Relaxed structures from a DFT study of interstitial He at the intrinsic stacking fault on (111) in BN (F-43m)

They can include metastable forms and reference structures, such as a clean host or a free molecule. Learned potentials proposed many of the starting structures, and made any amorphous part.

A guest at one site (B132HeN132), relaxed in r2SCAN:
265
Lattice="7.6573 -4.4209 0 0 8.8419 0 0 0 22.9619" pbc="T T T"
N 3.829 -2.21 1.541
N 6.381 -2.21 1.541
N 0 0 1.542
N 2.552 0 1.542
N 5.105 0 1.541
N 1.276 2.21 1.542
N 3.829 2.211 1.541
N 6.381 2.21 1.541
N 0 4.421 1.541
N 2.553 4.421 1.541
N 5.105 4.421 1.541
N 1.276 6.631 1.541
B 5.105 -2.947 2.061
B 1.276 -0.737 2.062
B 3.828 -0.737 2.061
B 6.381 -0.737 2.061
B 0 1.474 2.062
B 2.552 1.474 2.062
B 5.105 1.474 2.061
B 1.276 3.684 2.061
B 3.829 3.684 2.061
B 6.381 3.684 2.061
B 0 5.894 2.061
B 2.552 5.894 2.061
N 5.104 -2.947 3.623
N 1.276 -0.737 3.624
N 3.828 -0.737 3.623
N 6.38 -0.736 3.623
N 0 1.474 3.624
N 2.553 1.474 3.624
N 5.106 1.474 3.623
N 1.276 3.684 3.623
N 3.83 3.685 3.623
N 6.382 3.684 3.623
N 0 5.893 3.623
N 2.552 5.893 3.623
B 6.38 -3.683 4.143
B 5.103 -1.473 4.143
B 7.656 -1.473 4.143
B 1.276 0.737 4.147
B 3.83 0.738 4.143
B 6.381 0.737 4.144
B 2.554 2.948 4.143
B 5.107 2.948 4.143
B 1.276 5.156 4.143
B 3.829 5.158 4.144
B 0 7.367 4.143
B 2.552 7.367 4.143
N 6.377 -3.682 5.704
N 5.102 -1.472 5.706
N 7.654 -1.471 5.704
N 1.276 0.737 5.71
N 3.833 0.739 5.704
N 6.381 0.737 5.707
N 2.556 2.95 5.704
N 5.108 2.949 5.706
N 1.276 5.155 5.706
N 3.829 5.158 5.707
N 0 7.364 5.704
N 2.553 7.364 5.704
B 6.376 -2.208 6.222
B 2.56 -0.004 6.223
B 5.106 0.002 6.228
B 7.656 0 6.228
B 1.276 2.219 6.223
B 3.834 2.213 6.222
B 6.382 2.209 6.228
B 2.554 4.421 6.228
B 5.104 4.422 6.228
B 7.65 4.417 6.223
B 1.276 6.625 6.222
B 3.828 6.63 6.228
N 6.365 -2.201 7.789
N 2.582 -0.017 7.771
N 5.109 0.002 7.795
N 7.654 0.002 7.795
N 1.276 2.244 7.771
N 3.845 2.22 7.789
N 6.381 2.207 7.795
N 2.556 4.423 7.795
N 5.101 4.423 7.795
N 7.628 4.404 7.771
N 1.276 6.613 7.788
N 3.829 6.627 7.795
B 7.611 -2.92 8.298
B 3.836 -0.741 8.312
B 6.378 -0.729 8.318
B 2.599 1.5 8.298
B 5.113 1.473 8.318
B 7.653 1.467 8.318
B 1.276 3.692 8.312
B 3.832 3.692 8.318
B 6.374 3.68 8.312
B 2.557 5.888 8.318
B 5.097 5.894 8.318
B 1.276 8.051 8.298
He 1.276 0.737 8.84
N 7.627 -2.93 9.906
N 3.827 -0.736 9.882
N 6.377 -0.732 9.883
N 2.583 1.491 9.906
N 5.111 1.475 9.882
N 7.656 1.468 9.882
N 1.276 3.682 9.882
N 3.833 3.688 9.882
N 6.383 3.685 9.882
N 2.554 5.889 9.882
N 5.099 5.896 9.882
N 1.276 8.07 9.906
B 6.373 -3.679 10.415
B 5.101 -1.471 10.408
B 7.649 -1.469 10.415
B 3.837 0.742 10.415
B 6.381 0.737 10.408
B 5.109 2.95 10.408
B 2.561 2.952 10.415
B 1.276 5.153 10.408
B 3.829 5.158 10.408
B 0 7.359 10.415
B 2.553 7.359 10.415
B 1.276 0.737 10.468
N 2.555 -1.476 11.991
N 5.105 -1.474 11.986
N 1.276 0.737 12.005
N 3.832 0.736 11.991
N 6.381 0.737 11.986
N 5.105 2.947 11.986
N 7.655 2.945 11.991
N -0.001 2.95 11.991
N 2.553 2.95 11.991
N 1.276 5.158 11.986
N 3.829 5.158 11.986
N 6.378 5.157 11.991
B 5.104 -2.947 12.516
B 7.652 -2.944 12.522
B 3.83 -0.738 12.517
B 6.38 -0.736 12.516
B 2.558 1.477 12.522
B 5.106 1.474 12.516
B 1.276 3.686 12.517
B 3.83 3.685 12.516
B 6.38 3.683 12.517
B 0 5.893 12.516
B 2.553 5.893 12.516
B 1.276 8.099 12.522
N 5.104 -2.947 14.09
N 7.656 -2.947 14.093
N 3.829 -0.737 14.091
N 6.38 -0.736 14.09
N 2.554 1.474 14.093
N 5.106 1.474 14.09
N 1.276 3.684 14.091
N 3.83 3.685 14.09
N 6.381 3.684 14.091
N 0 5.894 14.09
N 2.553 5.894 14.09
N 1.276 8.103 14.093
B 6.38 -3.684 14.614
B 2.553 -1.475 14.614
B 5.105 -1.474 14.614
B 1.276 0.737 14.615
B 3.83 0.737 14.614
B 6.381 0.737 14.613
B 0 2.948 14.614
B 2.553 2.948 14.614
B 5.105 2.947 14.614
B 1.276 5.158 14.614
B 3.829 5.158 14.613
B -0.001 7.367 14.614
N 6.381 -3.684 16.175
N 2.553 -1.474 16.175
N 5.105 -1.474 16.175
N 1.276 0.737 16.175
N 3.829 0.737 16.175
N 6.381 0.737 16.175
N 0 2.948 16.175
N 2.553 2.948 16.175
N 5.105 2.947 16.175
N 1.276 5.158 16.175
N 3.829 5.158 16.175
N 0 7.368 16.175
B 3.829 -2.211 16.695
B 6.381 -2.21 16.695
B 0 0 16.695
B 2.553 0 16.695
B 5.105 0 16.695
B 1.276 2.211 16.695
B 3.829 2.211 16.695
B 6.381 2.21 16.695
B 0 4.421 16.695
B 2.553 4.421 16.695
B 5.105 4.421 16.695
B 1.276 6.631 16.695
N 3.829 -2.211 18.257
N 6.381 -2.211 18.257
N 0 0 18.257
N 2.553 0 18.257
N 5.105 0 18.257
N 1.276 2.21 18.257
N 3.829 2.21 18.257
N 6.381 2.21 18.257
N 0 4.421 18.257
N 2.553 4.421 18.257
N 5.105 4.421 18.257
N 1.276 6.631 18.257
B 5.105 -2.947 18.777
B 1.276 -0.737 18.777
B 3.829 -0.737 18.777
B 6.381 -0.737 18.777
B 0 1.474 18.777
B 2.553 1.474 18.777
B 5.105 1.474 18.777
B 1.276 3.684 18.777
B 3.829 3.684 18.777
B 6.381 3.684 18.777
B 0 5.895 18.777
B 2.553 5.895 18.777
N 5.105 -2.947 20.339
N 1.276 -0.737 20.339
N 3.829 -0.737 20.339
N 6.381 -0.737 20.339
N 0 1.474 20.339
N 2.553 1.474 20.339
N 5.105 1.474 20.339
N 1.276 3.684 20.339
N 3.829 3.684 20.339
N 6.381 3.684 20.339
N 0 5.895 20.339
N 2.553 5.895 20.339
B 6.381 -3.684 20.859
B 2.553 -1.474 20.859
B 5.105 -1.474 20.859
B 1.276 0.737 20.859
B 3.829 0.737 20.859
B 6.381 0.737 20.859
B 0 2.947 20.859
B 2.553 2.947 20.859
B 5.105 2.947 20.859
B 1.276 5.158 20.859
B 3.829 5.158 20.859
B 0 7.368 20.859
N 6.381 -3.684 22.421
N 2.552 -1.474 22.421
N 5.105 -1.474 22.421
N 1.276 0.737 22.421
N 3.829 0.737 22.421
N 6.381 0.737 22.421
N 0 2.947 22.421
N 2.553 2.947 22.421
N 5.105 2.947 22.421
N 1.276 5.158 22.421
N 3.829 5.158 22.421
N 0 7.368 22.421
B 3.829 -2.21 22.941
B 6.381 -2.211 22.941
B 0 0 22.941
B 2.552 0 22.941
B 5.105 0 22.941
B 1.276 2.21 22.941
B 3.829 2.21 22.941
B 6.381 2.21 22.941
B 0 4.421 22.941
B 2.553 4.421 22.941
B 5.105 4.421 22.941
B 1.276 6.631 22.941

A guest at one site (B132HeN132), relaxed in r2SCAN:
265
Lattice="7.6573 -4.4209 0 0 8.8419 0 0 0 22.9619" pbc="T T T"
N 3.829 -2.21 1.544
N 6.382 -2.21 1.544
N 0 0 1.544
N 2.553 0 1.544
N 5.105 0 1.544
N 1.277 2.211 1.544
N 3.829 2.211 1.544
N 6.382 2.211 1.544
N 0 4.421 1.544
N 2.553 4.421 1.544
N 5.105 4.421 1.544
N 1.277 6.632 1.544
B 5.105 -2.947 2.065
B 1.277 -0.736 2.065
B 3.829 -0.736 2.065
B 6.382 -0.737 2.065
B 0 1.474 2.065
B 2.553 1.474 2.065
B 5.105 1.474 2.065
B 1.277 3.684 2.065
B 3.829 3.685 2.065
B 6.382 3.685 2.065
B 0 5.895 2.065
B 2.553 5.895 2.065
N 5.105 -2.947 3.627
N 1.277 -0.736 3.627
N 3.829 -0.736 3.627
N 6.381 -0.737 3.627
N 0 1.474 3.627
N 2.553 1.474 3.627
N 5.106 1.474 3.627
N 1.277 3.684 3.627
N 3.829 3.685 3.627
N 6.382 3.685 3.627
N 0 5.895 3.627
N 2.553 5.895 3.627
B 6.382 -3.684 4.148
B 2.553 -1.473 4.147
B 5.105 -1.473 4.147
B 1.277 0.737 4.148
B 3.829 0.737 4.147
B 6.382 0.737 4.147
B 0 2.947 4.147
B 2.553 2.948 4.147
B 5.106 2.948 4.147
B 1.277 5.158 4.147
B 3.829 5.158 4.147
B 0 7.369 4.148
N 6.381 -3.684 5.711
N 2.552 -1.473 5.709
N 5.105 -1.473 5.709
N 1.277 0.737 5.711
N 3.83 0.738 5.709
N 6.382 0.736 5.709
N 0 2.947 5.709
N 2.554 2.948 5.709
N 5.106 2.948 5.709
N 1.277 5.157 5.709
N 3.828 5.159 5.709
N 0 7.368 5.711
B 3.828 -2.209 6.229
B 6.381 -2.21 6.23
B 0 0 6.233
B 2.554 0.001 6.23
B 5.105 0 6.23
B 1.278 2.211 6.23
B 3.831 2.212 6.229
B 6.382 2.21 6.23
B 0 4.42 6.229
B 2.553 4.421 6.23
B 5.105 4.422 6.23
B 1.276 6.631 6.23
N 3.827 -2.209 7.792
N 6.379 -2.209 7.791
N 0 0 7.796
N 2.556 0.002 7.791
N 5.105 0 7.794
N 1.279 2.212 7.791
N 3.832 2.212 7.792
N 6.382 2.208 7.791
N 0 4.418 7.792
N 2.553 4.421 7.794
N 5.103 4.423 7.791
N 1.277 6.629 7.791
B 5.1 -2.944 8.308
B 1.281 -0.739 8.313
B 3.83 -0.735 8.314
B 6.38 -0.737 8.314
B 0 1.479 8.313
B 2.558 1.477 8.308
B 5.106 1.473 8.314
B 1.278 3.684 8.314
B 3.829 3.686 8.314
B 6.377 3.682 8.313
B 0 5.889 8.308
B 2.552 5.894 8.314
N 5.091 -2.939 9.872
N 1.296 -0.748 9.865
N 3.831 -0.735 9.88
N 6.379 -0.735 9.88
N 0 1.496 9.865
N 2.567 1.482 9.872
N 5.106 1.471 9.88
N 1.279 3.686 9.88
N 3.827 3.686 9.88
N 6.362 3.673 9.865
N 0 5.878 9.872
N 2.552 5.892 9.88
B 6.34 -3.66 10.389
B 2.558 -1.476 10.402
B 5.102 -1.468 10.407
B 3.836 0.738 10.407
B 6.379 0.731 10.407
B 1.319 0.761 10.389
B 5.1 2.945 10.402
B 0 2.954 10.402
B 2.557 2.953 10.407
B 1.28 5.152 10.407
B 3.822 5.159 10.407
B 0 7.32 10.389
He 0 0 11.084
N 6.341 -3.66 12.001
N 2.557 -1.476 11.983
N 5.101 -1.469 11.984
N 3.835 0.739 11.984
N 6.38 0.731 11.984
N 1.317 0.761 12.001
N 5.101 2.945 11.983
N 0 2.953 11.983
N 2.557 2.952 11.984
N 1.278 5.152 11.984
N 3.823 5.16 11.984
N 0 7.322 12.001
B 5.092 -2.939 12.523
B 1.292 -0.745 12.522
B 3.83 -0.734 12.513
B 6.379 -0.737 12.513
B 0 1.491 12.522
B 2.566 1.482 12.523
B 5.107 1.472 12.513
B 1.28 3.684 12.513
B 3.828 3.687 12.513
B 6.367 3.676 12.522
B 0 5.879 12.523
B 2.551 5.893 12.513
N 5.099 -2.943 14.095
N 1.279 -0.738 14.09
N 3.829 -0.735 14.089
N 6.38 -0.738 14.089
N 0 1.476 14.09
N 2.559 1.478 14.095
N 5.107 1.474 14.089
N 1.278 3.683 14.089
N 3.83 3.686 14.089
N 6.38 3.683 14.09
N 0 5.888 14.095
N 2.551 5.895 14.089
B 6.379 -3.682 14.613
B 2.554 -1.474 14.614
B 5.103 -1.472 14.615
B 1.279 0.739 14.613
B 3.831 0.738 14.615
B 6.381 0.735 14.615
B 0 2.949 14.614
B 2.555 2.949 14.615
B 5.104 2.947 14.614
B 1.277 5.156 14.615
B 3.827 5.159 14.615
B 0 7.366 14.613
N 6.381 -3.684 16.174
N 2.553 -1.474 16.175
N 5.105 -1.472 16.176
N 1.277 0.737 16.174
N 3.83 0.737 16.176
N 6.381 0.736 16.176
N 0 2.948 16.175
N 2.553 2.949 16.176
N 5.105 2.947 16.175
N 1.277 5.157 16.176
N 3.828 5.158 16.176
N 0 7.368 16.174
B 3.829 -2.21 16.696
B 6.381 -2.21 16.696
B 0 0 16.695
B 2.553 0 16.696
B 5.105 0 16.697
B 1.277 2.211 16.696
B 3.829 2.211 16.696
B 6.381 2.21 16.696
B 0 4.421 16.696
B 2.553 4.421 16.697
B 5.105 4.421 16.696
B 1.277 6.631 16.696
N 3.829 -2.21 18.259
N 6.382 -2.21 18.258
N 0 0 18.257
N 2.553 0 18.258
N 5.105 0 18.259
N 1.277 2.211 18.258
N 3.829 2.211 18.259
N 6.382 2.211 18.258
N 0 4.421 18.259
N 2.553 4.421 18.259
N 5.105 4.421 18.258
N 1.277 6.632 18.258
B 5.105 -2.947 18.778
B 1.277 -0.736 18.778
B 3.829 -0.736 18.779
B 6.382 -0.737 18.779
B 0 1.474 18.778
B 2.553 1.474 18.778
B 5.105 1.474 18.779
B 1.277 3.684 18.779
B 3.829 3.684 18.779
B 6.382 3.684 18.778
B 0 5.895 18.778
B 2.553 5.895 18.779
N 5.105 -2.947 20.341
N 1.277 -0.736 20.341
N 3.829 -0.736 20.341
N 6.382 -0.737 20.341
N 0 1.474 20.341
N 2.553 1.474 20.341
N 5.105 1.474 20.341
N 1.277 3.684 20.341
N 3.829 3.684 20.341
N 6.382 3.685 20.341
N 0 5.895 20.341
N 2.553 5.895 20.341
B 6.382 -3.684 20.861
B 2.553 -1.473 20.861
B 5.105 -1.473 20.861
B 1.277 0.737 20.861
B 3.829 0.737 20.861
B 6.382 0.737 20.861
B 0 2.948 20.861
B 2.553 2.948 20.861
B 5.105 2.948 20.861
B 1.277 5.158 20.861
B 3.829 5.158 20.861
B 0 7.369 20.861
N 6.382 -3.684 22.424
N 2.553 -1.473 22.424
N 5.105 -1.473 22.424
N 1.277 0.737 22.424
N 3.829 0.737 22.424
N 6.382 0.737 22.424
N 0 2.948 22.424
N 2.553 2.948 22.424
N 5.105 2.948 22.424
N 1.277 5.158 22.424
N 3.829 5.158 22.424
N 0 7.369 22.424
B 3.829 -2.21 22.944
B 6.382 -2.21 22.944
B 0 0 22.944
B 2.553 0 22.944
B 5.105 0 22.944
B 1.277 2.211 22.944
B 3.829 2.211 22.944
B 6.382 2.211 22.944
B 0 4.421 22.944
B 2.553 4.421 22.944
B 5.105 4.421 22.944
B 1.277 6.632 22.944

A guest at one site (B132HeN132), relaxed in r2SCAN:
265
Lattice="7.6573 -4.4209 0 0 8.8419 0 0 0 22.9619" pbc="T T T"
N 3.829 -2.21 1.545
N 6.381 -2.21 1.545
N 0 0 1.545
N 2.552 0 1.545
N 5.105 0 1.545
N 1.276 2.211 1.545
N 3.829 2.211 1.545
N 6.381 2.211 1.545
N 0 4.421 1.545
N 2.553 4.421 1.545
N 5.105 4.421 1.545
N 1.276 6.632 1.545
B 5.105 -2.947 2.066
B 1.276 -0.737 2.066
B 3.829 -0.737 2.066
B 6.381 -0.737 2.066
B 0 1.474 2.066
B 2.552 1.474 2.066
B 5.105 1.474 2.066
B 1.276 3.684 2.066
B 3.829 3.684 2.066
B 6.381 3.684 2.066
B 0 5.895 2.066
B 2.553 5.895 2.066
N 5.105 -2.947 3.628
N 1.276 -0.737 3.628
N 3.829 -0.737 3.628
N 6.381 -0.737 3.628
N 0 1.474 3.628
N 2.552 1.474 3.628
N 5.105 1.474 3.628
N 1.276 3.684 3.628
N 3.829 3.684 3.628
N 6.381 3.684 3.628
N 0 5.895 3.628
N 2.553 5.895 3.628
B 6.381 -3.684 4.149
B 2.552 -1.473 4.148
B 5.105 -1.474 4.148
B 1.276 0.737 4.149
B 3.829 0.737 4.148
B 6.381 0.737 4.148
B 0 2.947 4.148
B 2.552 2.947 4.148
B 5.105 2.947 4.148
B 1.276 5.158 4.148
B 3.829 5.158 4.148
B 0 7.368 4.149
N 6.381 -3.684 5.711
N 2.552 -1.473 5.711
N 5.105 -1.474 5.711
N 1.276 0.737 5.711
N 3.829 0.737 5.711
N 6.381 0.737 5.711
N 0 2.947 5.711
N 2.553 2.947 5.711
N 5.105 2.947 5.711
N 1.276 5.158 5.711
N 3.829 5.158 5.711
N 0 7.368 5.711
B 3.828 -2.21 6.23
B 6.381 -2.21 6.231
B 0 0 6.232
B 2.552 0 6.231
B 5.105 0 6.23
B 1.276 2.21 6.231
B 3.829 2.211 6.231
B 6.381 2.211 6.231
B 0 4.421 6.231
B 2.552 4.421 6.23
B 5.105 4.421 6.231
B 1.276 6.632 6.231
N 3.828 -2.21 7.793
N 6.381 -2.21 7.794
N 0 0 7.795
N 2.553 0 7.794
N 5.105 0 7.793
N 1.277 2.211 7.794
N 3.829 2.211 7.793
N 6.381 2.21 7.794
N 0 4.42 7.793
N 2.552 4.421 7.793
N 5.105 4.421 7.794
N 1.276 6.631 7.794
B 5.103 -2.946 8.313
B 1.277 -0.737 8.315
B 3.829 -0.736 8.313
B 6.381 -0.737 8.313
B 0 1.474 8.315
B 2.554 1.475 8.313
B 5.105 1.473 8.313
B 1.277 3.684 8.313
B 3.828 3.685 8.313
B 6.381 3.684 8.315
B 0 5.893 8.313
B 2.552 5.894 8.313
N 5.102 -2.945 9.873
N 1.278 -0.738 9.877
N 3.83 -0.736 9.875
N 6.38 -0.736 9.875
N 0 1.476 9.877
N 2.556 1.476 9.873
N 5.105 1.473 9.875
N 1.277 3.685 9.875
N 3.828 3.684 9.875
N 6.379 3.683 9.877
N 0 5.891 9.873
N 2.553 5.894 9.875
B 6.375 -3.681 10.4
B 2.557 -1.476 10.397
B 5.105 -1.473 10.401
B 1.282 0.74 10.4
B 3.829 0.737 10.401
B 6.381 0.737 10.401
B 2.553 2.948 10.401
B 5.101 2.945 10.397
B 0 2.952 10.397
B 1.277 5.157 10.401
B 3.828 5.158 10.401
B 0 7.362 10.4
N 6.362 -3.673 11.966
N 2.568 -1.482 11.973
N 5.105 -1.471 11.979
N 1.295 0.748 11.966
N 3.831 0.735 11.979
N 6.378 0.736 11.979
N 5.09 2.939 11.973
N 0 2.965 11.973
N 2.552 2.95 11.979
N 1.279 5.157 11.979
N 3.826 5.156 11.979
N 0 7.346 11.966
B 5.1 -2.944 12.505
B 1.319 -0.761 12.493
B 3.836 -0.737 12.51
B 6.378 -0.731 12.51
B 0 1.523 12.493
B 2.557 1.476 12.505
B 5.101 1.468 12.51
B 1.279 3.69 12.51
B 3.822 3.684 12.51
B 6.339 3.66 12.493
B 0 5.889 12.505
B 2.556 5.889 12.51
He 0 0 13.187
N 5.101 -2.945 14.085
N 1.317 -0.76 14.104
N 3.835 -0.738 14.087
N 6.38 -0.731 14.087
N 0 1.521 14.104
N 2.557 1.476 14.085
N 5.101 1.47 14.087
N 1.278 3.69 14.087
N 3.823 3.683 14.087
N 6.341 3.661 14.104
N 0 5.89 14.085
N 2.557 5.891 14.087
B 6.366 -3.675 14.62
B 2.566 -1.481 14.621
B 5.107 -1.471 14.61
B 1.291 0.746 14.62
B 3.83 0.735 14.61
B 6.379 0.737 14.61
B 2.551 2.95 14.61
B 5.091 2.94 14.621
B 0 2.963 14.621
B 1.279 5.158 14.61
B 3.828 5.156 14.61
B 0 7.351 14.62
N 6.379 -3.683 16.176
N 2.559 -1.477 16.181
N 5.106 -1.473 16.174
N 1.278 0.738 16.176
N 3.828 0.736 16.174
N 6.38 0.738 16.174
N 2.551 2.948 16.174
N 5.098 2.944 16.181
N 0 2.955 16.181
N 1.277 5.159 16.174
N 3.829 5.157 16.174
N 0 7.366 16.176
B 3.831 -2.212 16.698
B 6.381 -2.207 16.697
B 0 0 16.693
B 2.555 -0.002 16.697
B 5.105 0 16.695
B 1.276 2.214 16.697
B 3.826 2.209 16.698
B 6.379 2.209 16.697
B 0 4.424 16.698
B 2.553 4.421 16.695
B 5.103 4.419 16.697
B 1.279 6.63 16.697
N 3.831 -2.211 18.26
N 6.381 -2.21 18.259
N 0 0 18.257
N 2.553 0 18.259
N 5.105 0 18.258
N 1.276 2.211 18.259
N 3.827 2.21 18.26
N 6.381 2.21 18.259
N 0 4.423 18.26
N 2.553 4.421 18.258
N 5.105 4.421 18.259
N 1.277 6.631 18.259
B 5.105 -2.947 18.78
B 1.277 -0.737 18.779
B 3.829 -0.737 18.78
B 6.381 -0.736 18.78
B 0 1.474 18.779
B 2.552 1.474 18.78
B 5.104 1.473 18.78
B 1.276 3.685 18.78
B 3.828 3.684 18.78
B 6.381 3.684 18.779
B 0 5.895 18.78
B 2.553 5.894 18.78
N 5.105 -2.947 20.342
N 1.276 -0.737 20.342
N 3.829 -0.737 20.342
N 6.381 -0.736 20.342
N 0 1.474 20.342
N 2.552 1.474 20.342
N 5.105 1.474 20.342
N 1.276 3.684 20.342
N 3.829 3.684 20.342
N 6.381 3.684 20.342
N 0 5.895 20.342
N 2.553 5.895 20.342
B 6.381 -3.684 20.862
B 2.553 -1.474 20.862
B 5.105 -1.474 20.862
B 1.276 0.737 20.862
B 3.829 0.737 20.862
B 6.381 0.737 20.862
B 0 2.947 20.862
B 2.552 2.947 20.862
B 5.105 2.947 20.862
B 1.276 5.158 20.862
B 3.829 5.158 20.862
B 0 7.369 20.862
N 6.381 -3.684 22.425
N 2.553 -1.474 22.425
N 5.105 -1.474 22.425
N 1.276 0.737 22.425
N 3.829 0.737 22.425
N 6.381 0.737 22.425
N 0 2.947 22.425
N 2.553 2.947 22.425
N 5.105 2.947 22.425
N 1.276 5.158 22.425
N 3.829 5.158 22.425
N 0 7.368 22.425
B 3.829 -2.21 22.945
B 6.381 -2.21 22.945
B 0 0 22.945
B 2.552 0 22.945
B 5.105 0 22.945
B 1.276 2.211 22.945
B 3.829 2.211 22.945
B 6.381 2.211 22.945
B 0 4.421 22.945
B 2.553 4.421 22.945
B 5.105 4.421 22.945
B 1.276 6.632 22.945
